Relaxed structures from a DFT study of Ti(NMe2)4 adsorbed on Ge(100)-(2×1), with one Cl on each dimer atom

They can include metastable forms and reference structures, such as a clean host or a free molecule. Learned potentials proposed many of the starting structures, and made any amorphous part.

A slab (C8Cl8Ge56H40N4Ti), relaxed in r2SCAN+rVV10 with the first 32 atoms held:
117
Lattice="11.3135 0 0 0 11.3135 0 0 0 35" pbc="T T F"
H 3.676 0.848 5.005
H 9.331 0.846 5
H 4.809 1.98 5.005
H 10.467 1.982 5
H 0.846 3.675 5
H 6.505 3.676 5.005
H 1.982 4.811 5
H 7.637 4.809 5.005
H 3.675 6.503 5
H 9.333 6.505 5.005
H 4.811 7.639 5
H 10.465 7.637 5.005
H 0.848 9.333 5.005
H 6.503 9.331 5
H 1.98 10.465 5.005
H 7.639 10.467 5
Ge 2.828 0 5.937
Ge 8.485 0 5.937
Ge 0 2.828 5.937
Ge 5.657 2.828 5.937
Ge 2.828 5.657 5.937
Ge 8.485 5.657 5.937
Ge 0 8.485 5.937
Ge 5.657 8.485 5.937
Ge 1.414 1.414 7.351
Ge 7.071 1.414 7.351
Ge 4.243 4.243 7.351
Ge 9.899 4.243 7.351
Ge 1.414 7.071 7.351
Ge 7.071 7.071 7.351
Ge 4.243 9.899 7.351
Ge 9.899 9.899 7.351
Ge 11.287 0.026 8.755
Ge 2.814 2.846 8.77
Ge 8.504 2.81 8.754
Ge 0.02 5.64 8.753
Ge 5.638 5.675 8.753
Ge 2.853 8.461 8.752
Ge 8.466 8.501 8.77
Ge 5.672 11.294 8.754
Ge 4.262 1.416 10.11
Ge 7.067 4.243 10.087
Ge 9.897 7.051 10.105
Ge 1.417 9.899 10.068
Ge 9.892 1.421 10.244
Ge 1.409 4.254 10.243
Ge 4.248 7.066 10.241
Ge 7.058 9.906 10.245
Ge 0.017 8.481 11.444
Ge 5.706 2.813 11.49
Ge 8.495 5.61 11.484
Ge 2.831 11.297 11.451
Ge 8.431 0.044 11.694
Ge 11.272 2.881 11.691
Ge 2.834 5.665 11.703
Ge 5.646 8.482 11.704
Ge 1.452 1.371 12.929
Ge 9.944 9.86 12.92
Ge 4.292 4.126 12.983
Ge 7.185 7.025 12.982
Ge 1.366 7.157 13.023
Ge 4.159 9.95 13.03
Ge 7.097 1.592 13.099
Ge 9.717 4.217 13.085
Ge 5.174 0.512 14.209
Ge 3.322 2.247 14.22
Ge 10.796 6.142 14.184
Ge 9.065 7.997 14.217
Ge 0.464 10.845 14.173
Ge 5.923 5.391 14.289
Ge 2.237 9.076 14.295
Ge 8.473 2.849 14.821
N 7.027 4.293 15.495
Cl 4.734 6.572 15.687
H 5.536 2.808 15.778
H 8.504 5.789 15.795
Cl 11.158 0.121 16.162
Cl 2.723 2.766 16.238
Cl 0.06 5.679 16.232
Cl 8.544 8.612 16.23
Cl 5.599 11.261 16.262
C 6.134 3.493 16.372
C 7.818 5.183 16.381
Cl 2.478 8.821 16.43
H 5.473 4.14 16.95
H 7.159 5.838 16.953
H 6.739 2.906 17.067
H 8.404 4.569 17.07
H 0.196 2.734 17.675
H 2.937 5.067 18.09
H 1.778 0.802 18.278
H 1.838 6.407 18.429
C 0.226 3.014 18.736
H 0.121 4.097 18.813
C 2.722 5.874 18.801
H 3.572 6.57 18.777
H 10.672 2.547 19.225
C 1.677 1.158 19.311
N 1.456 2.593 19.363
Cl 4.937 2.964 19.53
H 0.848 0.611 19.782
H 2.599 0.89 19.84
N 2.499 5.346 20.134
Ti 2.828 3.5 20.27
H 1.251 6.896 20.813
C 2.169 6.364 21.1
H 2.967 7.116 21.18
H 0.957 1.805 22.105
N 2.635 3.044 22.087
H 2.011 5.917 22.081
H 4.346 4.235 22.363
C 1.712 2.189 22.79
C 3.672 3.593 22.939
H 2.229 1.336 23.254
H 4.281 2.801 23.394
H 1.2 2.736 23.594
H 3.243 4.2 23.748
